Relaxed structures from a DFT study of interstitial Li at the quadruple Shockley stacking fault (4,4) on (0001) in SiC (P63mc); 4H polytype

They can include metastable forms, forms that only their symmetry keeps from distorting, and reference structures, such as a clean host or a free molecule. Many lattices were held, and may come from another functional. Learned potentials proposed many of the starting structures, and made any amorphous part.

A periodic cell with the fault and a point defect at one site (144 C, 1 Li and 144 Si atoms, charge +1), relaxed in r2SCAN:
289
Lattice="9.2277 -5.3276 0 0 10.6552 0 0 0 30.1986" pbc="T T T"
Si 7.691 -2.669 0.008
Si 3.077 -0.005 0.008
Si 6.153 -0.005 0.009
Si 1.539 2.659 0.008
Si 4.615 2.659 0.008
Si 7.691 2.659 0.009
Si 0.001 5.323 0.008
Si 3.077 5.323 0.008
Si 6.153 5.323 0.009
Si 1.539 7.986 0.008
Si 4.614 7.987 0.008
Si 0.001 10.65 0.009
C 7.691 -2.669 1.9
C 3.077 -0.006 1.9
C 6.153 -0.005 1.9
C 1.539 2.658 1.9
C 4.615 2.658 1.9
C 7.691 2.658 1.9
C 0.001 5.322 1.9
C 3.077 5.322 1.9
C 6.153 5.322 1.9
C 1.539 7.986 1.9
C 4.615 7.986 1.9
C 0.001 10.65 1.9
Si 4.615 -0.894 2.522
Si 7.691 -0.894 2.522
Si 0.001 1.77 2.522
Si 3.077 1.77 2.522
Si 6.153 1.77 2.523
Si 1.539 4.434 2.522
Si 4.615 4.434 2.522
Si 7.691 4.434 2.522
Si 0.001 7.098 2.522
Si 3.077 7.098 2.522
Si 6.153 7.098 2.523
Si 1.539 9.761 2.522
C 4.615 -0.894 4.41
C 7.691 -0.894 4.41
C 0.001 1.77 4.41
C 3.077 1.77 4.41
C 6.153 1.77 4.41
C 1.539 4.434 4.409
C 4.615 4.434 4.41
C 7.691 4.433 4.41
C 0.001 7.097 4.41
C 3.077 7.097 4.41
C 6.153 7.097 4.41
C 1.539 9.761 4.41
Si 6.153 -1.782 5.037
Si 1.539 0.882 5.037
Si 4.615 0.882 5.038
Si 7.691 0.882 5.037
Si 0.001 3.546 5.037
Si 3.077 3.546 5.037
Si 6.153 3.546 5.037
Si 1.539 6.21 5.037
Si 4.615 6.209 5.037
Si 7.691 6.209 5.038
Si 0.001 8.873 5.037
Si 3.077 8.873 5.037
C 6.153 -1.782 6.933
C 1.539 0.882 6.932
C 4.615 0.882 6.933
C 7.691 0.882 6.933
C 0.001 3.546 6.932
C 3.076 3.546 6.932
C 6.153 3.546 6.933
C 1.539 6.21 6.933
C 4.615 6.21 6.933
C 7.69 6.21 6.933
C 0.001 8.873 6.933
C 3.077 8.873 6.933
Si 7.691 -0.894 7.55
Si 4.614 4.434 7.55
Si 1.539 9.762 7.55
Si 4.615 -0.894 7.551
Si 0.001 1.77 7.551
Si 3.077 1.77 7.55
Si 6.153 1.77 7.552
Si 1.539 4.434 7.55
Si 7.69 4.434 7.552
Si 0.001 7.097 7.551
Si 3.077 7.098 7.551
Si 6.153 7.098 7.551
C 4.615 -0.893 9.444
C 7.692 -0.894 9.442
C 0.001 1.77 9.443
C 3.077 1.77 9.443
C 6.153 1.77 9.444
C 1.539 4.434 9.443
C 4.613 4.433 9.442
C 7.69 4.434 9.444
C 0.001 7.098 9.444
C 3.077 7.099 9.444
C 6.152 7.098 9.444
C 1.539 9.764 9.442
Si 7.691 -2.669 10.062
Si 3.076 -0.005 10.062
Si 6.155 -0.007 10.06
Si 1.539 2.659 10.061
Si 4.614 2.658 10.062
Si 7.691 2.659 10.064
Si 0.001 5.322 10.062
Si 3.076 5.322 10.062
Si 6.15 5.321 10.06
Si 1.539 7.989 10.06
Si 4.615 7.986 10.064
Si 0.001 10.65 10.062
C 7.691 -2.67 11.959
C 3.078 -0.003 11.959
C 6.16 -0.008 11.952
C 1.539 2.66 11.958
C 4.614 2.658 11.959
C 7.69 2.66 11.959
C 0.002 5.324 11.959
C 3.075 5.324 11.959
C 6.145 5.319 11.953
C 1.539 7.996 11.952
C 4.615 7.987 11.959
C 0 10.652 11.959
Si 6.154 -1.782 12.577
Si 1.539 0.886 12.573
Si 4.626 0.878 12.56
Si 7.693 0.884 12.578
Si 0.002 3.547 12.574
Si 3.075 3.547 12.574
Si 6.151 3.546 12.578
Si 1.539 6.224 12.56
Si 4.612 6.212 12.578
Si 7.68 6.205 12.56
Si -0.001 8.877 12.578
Si 3.078 8.877 12.578
C 3.079 -1.771 14.472
C 6.158 -1.785 14.472
C 1.538 0.894 14.481
C 4.653 0.863 14.452
C 7.699 0.883 14.472
C 0.008 3.544 14.482
C 3.069 3.544 14.482
C 6.147 3.543 14.472
C 9.226 3.557 14.472
C 4.606 6.211 14.472
C 7.651 6.19 14.453
C 1.538 6.257 14.452
Si 9.152 -3.599 15.048
Si 3.153 1.728 15.048
Si 1.538 4.525 15.048
Si 4.623 -0.904 15.105
Si 7.688 -0.889 15.107
Si 6.169 1.772 15.105
Si 9.221 1.788 15.105
Si 4.616 4.438 15.107
Si 7.681 4.424 15.105
Si 3.083 7.115 15.105
Si 6.136 7.1 15.105
Si 1.539 9.763 15.108
Li 1.539 2.661 16.206
C 6.155 -3.551 16.997
C 9.225 -3.556 16.993
C 4.61 -0.889 16.997
C 7.675 -0.881 17.001
C 3.08 1.772 16.992
C 6.149 1.777 16.997
C 1.538 4.442 16.993
C 4.629 4.447 17.001
C 7.694 4.438 16.997
C -0.001 7.098 16.997
C 3.077 7.098 16.997
C 1.538 9.749 17.001
Si 6.144 -1.777 17.633
Si 4.62 0.883 17.633
Si 7.686 0.893 17.633
Si 9.225 3.542 17.633
Si 6.16 3.551 17.633
Si 1.538 6.219 17.633
Si 4.619 6.221 17.633
Si 7.685 6.21 17.633
Si 3.079 8.87 17.633
Si 9.18 -1.75 17.668
Si 1.538 0.831 17.668
Si 3.124 3.578 17.668
C 7.691 -4.441 19.513
C 6.15 -1.777 19.514
C 9.224 -1.776 19.527
C 1.538 0.882 19.527
C 4.613 0.887 19.513
C 7.689 0.888 19.514
C 3.08 3.552 19.527
C 6.153 3.55 19.514
C 1.538 6.212 19.513
C 4.615 6.215 19.514
C 0 8.877 19.514
C 3.076 8.877 19.514
Si 6.152 -0.002 20.149
Si 6.152 5.326 20.149
Si 1.538 7.99 20.149
Si 7.683 -2.668 20.155
Si 3.081 -0.006 20.155
Si 9.226 0.005 20.154
Si 1.538 2.662 20.153
Si 4.621 2.66 20.155
Si 7.69 2.663 20.15
Si 3.078 5.333 20.154
Si 9.223 5.321 20.155
Si 4.614 7.99 20.15
C 7.689 -2.667 22.032
C 3.077 -0.003 22.032
C 6.152 -0.002 22.029
C 1.538 2.662 22.029
C 4.615 2.661 22.032
C 7.69 2.662 22.03
C 0 5.327 22.031
C 3.076 5.327 22.031
C 6.152 5.325 22.029
C 1.538 7.989 22.029
C 4.614 7.99 22.03
C -0.001 10.652 22.031
Si 4.615 -0.89 22.663
Si 7.689 -0.89 22.662
Si -0.001 1.773 22.663
Si 3.077 1.773 22.663
Si 6.153 1.773 22.663
Si 1.538 4.439 22.662
Si 4.615 4.438 22.663
Si 7.689 4.437 22.663
Si 0 7.103 22.663
Si 3.076 7.103 22.663
Si 6.151 7.101 22.663
Si 1.538 9.764 22.662
C 4.614 -0.891 24.543
C 7.69 -0.891 24.542
C 0 1.773 24.542
C 3.076 1.773 24.542
C 6.153 1.773 24.543
C 1.538 4.437 24.542
C 4.614 4.437 24.542
C 7.69 4.437 24.543
C 0 7.101 24.542
C 3.076 7.101 24.542
C 6.152 7.1 24.542
C 1.538 9.764 24.542
Si 6.152 -1.779 25.178
Si 1.538 0.885 25.177
Si 4.614 0.885 25.178
Si 7.69 0.885 25.178
Si 0 3.549 25.177
Si 3.076 3.549 25.177
Si 6.152 3.549 25.178
Si 1.538 6.213 25.177
Si 4.614 6.213 25.178
Si 7.69 6.213 25.178
Si 0 8.876 25.178
Si 3.076 8.877 25.178
C 6.152 -1.78 27.065
C 1.538 0.884 27.065
C 4.614 0.884 27.065
C 7.69 0.884 27.066
C 0 3.548 27.065
C 3.077 3.548 27.065
C 6.152 3.548 27.066
C 1.538 6.212 27.065
C 4.614 6.212 27.065
C 7.69 6.212 27.066
C 0 8.875 27.066
C 3.076 8.876 27.065
Si 4.614 -0.892 27.692
Si 7.69 -0.892 27.692
Si 0.001 1.772 27.692
Si 3.076 1.772 27.692
Si 6.152 1.772 27.692
Si 1.538 4.436 27.692
Si 4.615 4.436 27.692
Si 7.69 4.436 27.692
Si 0.001 7.099 27.692
Si 3.076 7.1 27.692
Si 6.152 7.1 27.692
Si 1.538 9.764 27.692
C 4.615 -0.893 29.576
C 7.69 -0.893 29.575
C 0.001 1.771 29.575
C 3.077 1.771 29.575
C 6.153 1.771 29.575
C 1.539 4.435 29.575
C 4.615 4.435 29.575
C 7.691 4.435 29.576
C 0.001 7.098 29.575
C 3.077 7.099 29.575
C 6.152 7.099 29.576
C 1.539 9.763 29.575

A periodic cell with the fault and a point defect at one site (144 C, 1 Li and 144 Si atoms, charge +1), relaxed in r2SCAN:
289
Lattice="9.2277 -5.3276 0 0 10.6552 0 0 0 30.1986" pbc="T T T"
Si 9.226 -5.326 0.012
Si 7.691 -2.664 0.013
Si 6.155 0.002 0.011
Si 1.536 2.665 0.012
Si 4.617 2.665 0.011
Si 7.689 2.663 0.014
Si 0 5.328 0.014
Si 3.076 5.329 0.013
Si 6.152 5.327 0.014
Si 1.539 7.988 0.012
Si 4.614 7.988 0.011
Si 3.076 0 0.162
C 4.615 -2.661 1.901
C 7.691 -2.664 1.9
C 0.002 -0.002 1.901
C 6.15 -0.001 1.901
C 1.54 2.663 1.901
C 4.612 2.663 1.901
C 7.689 2.663 1.9
C 0 5.328 1.9
C 3.076 5.329 1.9
C 6.152 5.328 1.9
C 1.538 7.994 1.901
C 3.076 0 1.975
Si 6.154 -3.552 2.533
Si 7.692 -0.889 2.533
Si 0 1.776 2.534
Si 6.152 1.776 2.534
Si 9.226 1.775 2.533
Si 1.539 4.442 2.533
Si 4.614 4.442 2.533
Si 7.688 4.438 2.533
Si 3.076 7.103 2.534
Si 4.631 -0.898 2.558
Si 3.076 1.796 2.558
Si 1.521 9.757 2.558
C 6.152 -3.551 4.413
C 4.618 -0.89 4.427
C 7.69 -0.888 4.413
C 0.001 1.776 4.413
C 3.076 1.781 4.427
C 6.151 1.776 4.413
C 1.538 4.44 4.413
C 4.614 4.44 4.413
C 7.69 4.44 4.413
C 0 7.104 4.413
C 3.076 7.104 4.413
C 1.534 9.765 4.427
Si 7.69 -4.44 5.051
Si 6.156 -1.778 5.057
Si 1.536 0.89 5.057
Si 4.616 0.89 5.057
Si 7.69 0.888 5.051
Si 9.223 3.55 5.057
Si 0.001 3.552 5.051
Si 3.076 3.557 5.057
Si 6.151 3.552 5.051
Si 1.537 6.216 5.051
Si 4.615 6.216 5.051
Si 3.076 8.877 5.057
C 7.69 -4.439 6.938
C 3.076 -1.776 6.941
C 6.154 -1.776 6.941
C 1.538 0.889 6.941
C 4.614 0.889 6.941
C 7.69 0.888 6.938
C 0.001 3.553 6.938
C 3.076 3.554 6.941
C 6.152 3.552 6.938
C 9.226 3.552 6.941
C 1.538 6.217 6.938
C 4.614 6.217 6.938
Si 6.152 -3.552 7.568
Si 1.537 -0.888 7.569
Si 4.615 -0.888 7.569
Si 7.691 -0.887 7.568
Si -0.001 1.777 7.568
Si 3.076 1.777 7.569
Si 6.153 1.777 7.568
Si 1.538 4.441 7.568
Si 4.615 4.441 7.568
Si 7.689 4.44 7.568
Si 0 7.103 7.568
Si 3.076 7.103 7.568
C 6.152 -3.551 9.45
C 1.538 -0.887 9.451
C 4.614 -0.887 9.451
C 7.69 -0.887 9.45
C 0 1.777 9.45
C 3.076 1.777 9.451
C 6.153 1.777 9.45
C 1.538 4.441 9.45
C 4.615 4.441 9.45
C 7.69 4.441 9.45
C 0 7.104 9.45
C 3.076 7.104 9.45
Si 4.614 -2.663 10.079
Si 7.69 -2.663 10.079
Si 0 0.001 10.079
Si 3.076 0.001 10.079
Si 6.152 0.001 10.079
Si 1.538 2.665 10.079
Si 4.614 2.665 10.079
Si 7.69 2.665 10.079
Si 0 5.329 10.079
Si 3.076 5.329 10.079
Si 6.152 5.329 10.079
Si 1.538 7.992 10.079
C 4.614 -2.663 11.963
C 7.69 -2.663 11.963
C 0 0.001 11.963
C 3.076 0.001 11.963
C 6.152 0.001 11.963
C 1.538 2.665 11.963
C 4.614 2.665 11.963
C 7.69 2.665 11.963
C 0 5.329 11.964
C 3.076 5.329 11.963
C 6.152 5.329 11.964
C 1.538 7.992 11.963
Si 7.69 -4.438 12.589
Si 3.076 -1.775 12.589
Si 6.152 -1.775 12.589
Si 1.538 0.889 12.589
Si 4.614 0.889 12.589
Si 7.69 0.889 12.589
Si 0 3.553 12.589
Si 3.076 3.553 12.589
Si 6.152 3.553 12.589
Si 1.538 6.217 12.589
Si 4.614 6.217 12.589
Si 0 8.881 12.589
C 7.691 -4.438 14.475
C 3.077 -1.774 14.475
C 6.153 -1.774 14.475
C 1.539 0.889 14.475
C 4.615 0.889 14.475
C 7.691 0.889 14.475
C 0.001 3.553 14.475
C 3.077 3.553 14.475
C 6.153 3.553 14.475
C 1.539 6.217 14.475
C 4.615 6.217 14.475
C 0.001 8.881 14.475
Si 6.153 -3.55 15.104
Si 1.539 -0.887 15.104
Si 4.615 -0.886 15.104
Si 7.691 -0.887 15.104
Si 0.001 1.777 15.104
Si 3.077 1.777 15.104
Si 6.152 1.777 15.104
Si 1.539 4.441 15.104
Si 4.615 4.441 15.104
Si 7.691 4.441 15.104
Si 0.001 7.105 15.104
Si 3.077 7.105 15.104
C 6.153 -3.55 16.997
C 1.539 -0.887 16.998
C 4.615 -0.887 16.998
C 7.691 -0.887 16.997
C 0.002 1.777 16.997
C 3.077 1.777 16.998
C 6.152 1.777 16.997
C 1.539 4.441 16.997
C 4.615 4.441 16.997
C 7.691 4.441 16.997
C 0.001 7.105 16.997
C 3.077 7.105 16.997
Si 7.691 -4.439 17.617
Si 3.077 -1.774 17.618
Si 6.153 -1.775 17.618
Si 1.539 0.889 17.618
Si 4.615 0.889 17.618
Si 7.69 0.889 17.617
Si 0.001 3.553 17.617
Si 3.077 3.553 17.618
Si 6.152 3.553 17.617
Si 1.539 6.217 17.617
Si 4.615 6.217 17.617
Si 0.001 8.881 17.618
C 7.692 -4.439 19.507
C 3.077 -1.774 19.509
C 6.153 -1.775 19.509
C 1.54 0.889 19.509
C 4.615 0.889 19.509
C 7.69 0.889 19.507
C 0.002 3.552 19.507
C 3.077 3.553 19.508
C 6.152 3.552 19.507
C 1.539 6.217 19.507
C 4.615 6.217 19.507
C 0.001 8.88 19.508
Si 4.615 -2.663 20.129
Si 7.692 -2.663 20.127
Si 0.001 0.001 20.129
Si 3.077 0.001 20.131
Si 6.153 0.001 20.129
Si 1.539 2.665 20.129
Si 4.615 2.665 20.129
Si 7.69 2.664 20.127
Si 0.001 5.329 20.125
Si 3.077 5.33 20.127
Si 6.153 5.329 20.125
Si 1.539 7.993 20.129
C 4.616 -2.663 22.023
C 7.692 -2.664 22.02
C 0.001 0 22.022
C 3.077 0.001 22.027
C 6.153 0 22.023
C 1.539 2.665 22.023
C 4.615 2.665 22.023
C 7.69 2.664 22.02
C 0.001 5.328 22.015
C 3.077 5.33 22.02
C 6.153 5.328 22.015
C 1.539 7.992 22.023
Si 6.155 -3.554 22.635
Si 1.538 -0.888 22.642
Si 4.616 -0.888 22.642
Si 7.694 -0.887 22.635
Si 0.002 1.776 22.641
Si 3.077 1.778 22.642
Si 6.152 1.776 22.641
Si 1.538 4.443 22.635
Si 4.617 4.443 22.635
Si 7.688 4.44 22.635
Si 0 7.102 22.635
Si 3.077 7.105 22.641
C 4.62 -0.89 24.541
C 7.698 -0.888 24.527
C 0.003 1.775 24.537
C 3.077 1.781 24.541
C 6.151 1.775 24.537
C 9.225 1.771 24.527
C 1.536 4.446 24.527
C 4.618 4.446 24.527
C 7.684 4.439 24.527
C 3.077 7.106 24.537
C 6.157 7.098 24.527
C 1.535 9.765 24.541
Si 6.17 -1.785 25.135
Si 9.212 3.543 25.135
Si 3.077 3.571 25.135
Si 3.077 -1.776 25.16
Si 1.539 0.888 25.16
Si 4.615 0.888 25.16
Si 7.688 0.884 25.158
Si 0.006 3.552 25.158
Si 6.148 3.552 25.158
Si 1.537 6.22 25.158
Si 4.617 6.22 25.158
Si 7.694 6.212 25.158
C 6.216 -1.812 27.033
C 9.166 3.516 27.033
C 3.077 3.624 27.033
C 3.077 -1.762 27.068
C 1.551 0.881 27.068
C 4.602 0.881 27.068
C 7.681 0.876 27.057
C 0.017 3.549 27.057
C 6.137 3.549 27.057
C 1.533 6.23 27.057
C 4.62 6.23 27.057
C 7.701 6.203 27.057
Si 4.738 -0.959 27.631
Si 3.076 1.917 27.631
Si 1.416 9.697 27.631
Si 7.718 -0.892 27.688
Si 0.003 1.774 27.69
Si 6.15 1.774 27.691
Si 9.212 1.754 27.688
Si 7.663 4.436 27.688
Si 1.529 4.465 27.688
Si 4.625 4.465 27.687
Si 3.077 7.107 27.69
Si 6.17 7.082 27.688
Li 3.079 -0.001 28.322
C 6.154 -3.551 29.571
C 1.548 -0.882 29.562
C 4.604 -0.882 29.562
C 7.691 -0.89 29.571
C 0.001 1.776 29.574
C 3.076 1.764 29.562
C 6.152 1.776 29.574
C 9.226 1.776 29.571
C 1.54 4.441 29.571
C 4.613 4.441 29.571
C 7.69 4.438 29.571
C 3.076 7.104 29.574

A periodic cell with the fault and a point defect at one site (144 C, 1 Li and 144 Si atoms, charge +1), relaxed in r2SCAN:
289
Lattice="9.2277 -5.3276 0 0 10.6552 0 0 0 30.1986" pbc="T T T"
Si 0 0 -0.003
C 7.629 -2.628 1.871
C 0.013 0.008 1.906
C 3.065 0.009 1.906
C 6.143 0.013 1.894
C 9.223 -0.014 1.894
C 1.54 2.65 1.906
C 4.679 2.702 1.869
C 7.706 2.667 1.894
C 3.082 5.314 1.894
C 6.163 5.341 1.894
C 1.539 7.921 1.871
C 4.599 7.995 1.894
Si 9.107 -3.482 2.469
Si 4.612 -0.886 2.528
Si 7.674 -0.866 2.525
Si 3.202 1.849 2.467
Si 6.181 1.78 2.525
Si 9.219 1.751 2.525
Si 1.539 4.437 2.528
Si 7.693 4.442 2.528
Si 4.632 4.463 2.525
Si 3.087 7.079 2.525
Si 6.126 7.108 2.525
Si 1.538 9.629 2.47
Li 1.548 0.894 3.164
C 6.152 -3.549 4.408
C 1.539 -0.876 4.4
C 4.614 -0.887 4.411
C 7.689 -0.888 4.408
C 0.011 1.771 4.4
C 3.067 1.771 4.4
C 6.153 1.778 4.408
C 1.539 4.44 4.411
C 4.616 4.44 4.408
C 7.69 4.44 4.411
C 0.002 7.103 4.408
C 3.075 7.103 4.408
Si 3.079 -1.777 5.047
Si 6.151 -1.775 5.049
Si 4.617 0.887 5.047
Si 7.69 0.889 5.05
Si 0.001 3.555 5.047
Si 3.076 3.555 5.047
Si 6.153 3.553 5.049
Si 9.225 3.551 5.047
Si 1.539 6.215 5.049
Si 4.614 6.216 5.05
Si 7.688 6.214 5.047
Si 1.538 0.888 5.2
C 7.692 -4.438 6.937
C 3.074 -1.775 6.937
C 6.151 -1.775 6.936
C 4.612 0.89 6.937
C 7.69 0.888 6.936
C 0 3.55 6.937
C 3.077 3.55 6.937
C 6.153 3.553 6.936
C 1.538 6.215 6.936
C 4.614 6.216 6.936
C 0.002 8.88 6.937
C 1.538 0.888 7.012
Si 6.15 -3.55 7.569
Si 9.21 -3.541 7.594
Si 4.614 -0.888 7.57
Si 7.688 -0.887 7.569
Si 3.094 1.786 7.594
Si 6.154 1.777 7.569
Si 1.538 4.44 7.57
Si 4.616 4.441 7.569
Si 7.69 4.44 7.57
Si 0 7.102 7.569
Si 3.076 7.102 7.569
Si 1.538 9.747 7.594
C 4.614 4.44 9.45
C 0 7.103 9.45
C 3.076 7.103 9.45
C 6.152 -3.551 9.45
C 9.224 -3.549 9.464
C 4.613 -0.888 9.45
C 7.689 -0.888 9.45
C 3.079 1.778 9.464
C 6.152 1.776 9.45
C 1.538 4.439 9.45
C 7.69 4.44 9.45
C 1.538 9.763 9.464
Si 4.613 -2.664 10.083
Si 7.685 -2.661 10.089
Si 3.078 -0.001 10.09
Si 6.151 0.001 10.083
Si 1.538 2.667 10.09
Si 4.618 2.666 10.089
Si 7.69 2.664 10.083
Si -0.001 5.327 10.083
Si 3.076 5.327 10.083
Si 6.152 5.328 10.083
Si 9.225 5.326 10.09
Si 1.538 7.986 10.089
C 4.613 -2.664 11.965
C 7.688 -2.663 11.968
C -0.001 0 11.969
C 3.076 0 11.968
C 6.151 0 11.965
C 1.538 2.664 11.968
C 4.615 2.665 11.968
C 7.69 2.664 11.965
C 0 5.327 11.965
C 3.076 5.327 11.965
C 6.152 5.328 11.965
C 1.538 7.989 11.969
Si 7.689 -4.439 12.597
Si 3.076 -1.777 12.597
Si 6.15 -1.775 12.596
Si 9.227 -1.775 12.597
Si 1.538 0.888 12.597
Si 4.614 0.888 12.597
Si 7.689 0.888 12.595
Si 3.076 3.552 12.597
Si 6.153 3.553 12.596
Si 1.538 6.214 12.597
Si 4.614 6.216 12.595
Si 0 8.878 12.597
C 7.689 -4.439 14.479
C 3.076 -1.776 14.479
C 6.151 -1.775 14.478
C 1.538 0.888 14.479
C 4.614 0.888 14.479
C 7.69 0.888 14.477
C 0 3.552 14.479
C 3.076 3.552 14.479
C 6.152 3.552 14.478
C 1.538 6.215 14.478
C 4.614 6.216 14.477
C 0 8.879 14.479
Si 6.151 -3.551 15.111
Si 1.538 -0.888 15.111
Si 4.613 -0.888 15.111
Si 7.689 -0.888 15.111
Si 0 1.776 15.111
Si 3.076 1.776 15.111
Si 6.152 1.776 15.111
Si 1.538 4.439 15.111
Si 4.614 4.44 15.111
Si 7.69 4.44 15.111
Si 0 7.103 15.111
Si 3.076 7.103 15.111
C 6.151 -3.552 17.001
C 1.538 -0.888 17.001
C 4.613 -0.888 17.001
C 7.689 -0.888 17.001
C 0 1.776 17.001
C 3.076 1.776 17.001
C 6.152 1.776 17.001
C 1.538 4.439 17.001
C 4.614 4.44 17.001
C 7.69 4.44 17.001
C 0 7.103 17.001
C 3.076 7.103 17.001
Si 7.689 -4.44 17.625
Si 3.076 -1.776 17.625
Si 6.152 -1.776 17.625
Si 1.538 0.888 17.626
Si 4.614 0.888 17.625
Si 7.69 0.888 17.625
Si 0 3.552 17.625
Si 3.076 3.552 17.625
Si 6.152 3.552 17.625
Si 1.538 6.216 17.625
Si 4.614 6.216 17.625
Si 0 8.879 17.625
C 7.689 -4.44 19.512
C 3.076 -1.776 19.512
C 6.152 -1.776 19.512
C 1.538 0.888 19.512
C 4.614 0.888 19.512
C 7.689 0.888 19.512
C 0 3.552 19.512
C 3.075 3.552 19.512
C 6.151 3.552 19.512
C 1.538 6.216 19.512
C 4.614 6.216 19.512
C 0 8.879 19.512
Si 4.614 -2.664 20.136
Si 7.69 -2.664 20.136
Si 0 0 20.136
Si 3.076 0 20.136
Si 6.152 0 20.136
Si 1.538 2.664 20.136
Si 4.613 2.664 20.136
Si 7.689 2.664 20.136
Si 0 5.328 20.136
Si 3.076 5.328 20.136
Si 6.151 5.328 20.136
Si 1.538 7.992 20.136
C 4.614 -2.664 22.025
C 7.69 -2.664 22.025
C 0 0 22.025
C 3.076 0 22.025
C 6.152 0 22.025
C 1.538 2.664 22.025
C 4.613 2.664 22.025
C 7.689 2.664 22.025
C 0 5.328 22.025
C 3.076 5.328 22.025
C 6.151 5.328 22.025
C 1.538 7.992 22.025
Si 6.152 -3.552 22.646
Si 1.538 -0.887 22.647
Si 4.614 -0.888 22.646
Si 7.69 -0.888 22.646
Si 0 1.776 22.647
Si 3.075 1.776 22.647
Si 6.151 1.776 22.646
Si 1.538 4.44 22.646
Si 4.613 4.44 22.646
Si 7.69 4.44 22.646
Si 0 7.104 22.646
Si 3.075 7.104 22.646
C 6.152 -3.551 24.536
C 1.538 -0.887 24.538
C 4.613 -0.887 24.537
C 7.69 -0.888 24.536
C 0 1.776 24.538
C 3.076 1.776 24.538
C 6.151 1.776 24.536
C 1.538 4.439 24.537
C 4.614 4.439 24.536
C 7.69 4.44 24.537
C 0 7.104 24.536
C 3.075 7.104 24.536
Si 7.69 -4.439 25.162
Si 3.076 -1.775 25.162
Si 6.151 -1.775 25.161
Si 1.538 0.888 25.164
Si 4.614 0.888 25.162
Si 7.69 0.888 25.158
Si 0 3.552 25.162
Si 3.076 3.552 25.162
Si 6.153 3.552 25.161
Si 1.538 6.215 25.161
Si 4.614 6.216 25.158
Si 0 8.88 25.162
C 7.69 -4.439 27.061
C 3.076 -1.776 27.06
C 6.151 -1.775 27.058
C 1.538 0.888 27.065
C 4.614 0.889 27.061
C 7.69 0.888 27.053
C 0 3.552 27.06
C 3.076 3.552 27.061
C 6.153 3.553 27.058
C 1.538 6.214 27.058
C 4.614 6.216 27.053
C 0 8.879 27.061
Si 6.149 -3.551 27.671
Si 9.227 -3.551 27.677
Si 1.538 -0.889 27.677
Si 4.614 -0.887 27.677
Si 7.689 -0.885 27.671
Si 3.078 1.777 27.677
Si 6.155 1.776 27.671
Si 9.227 1.774 27.671
Si 1.538 4.439 27.677
Si 4.616 4.443 27.671
Si 7.691 4.44 27.677
Si 3.078 7.102 27.671
C 9.224 -3.549 29.576
C 4.612 -0.886 29.572
C 7.686 -0.882 29.563
C 3.081 1.779 29.576
C 6.159 1.777 29.563
C 9.226 1.77 29.563
C 1.538 4.438 29.572
C 4.618 4.446 29.563
C 7.692 4.441 29.572
C 3.079 7.098 29.563
C 6.146 7.105 29.563
C 1.538 9.763 29.576
Si 7.674 -2.654 30.171
Si 3.077 0 30.195
Si 6.15 0.004 30.194
Si 9.226 -0.004 30.194
Si 1.539 2.665 30.196
Si 4.631 2.674 30.17
Si 7.695 2.664 30.193
Si 3.079 5.324 30.194
Si 6.155 5.332 30.194
Si 1.539 7.973 30.171
Si 4.61 7.992 30.194
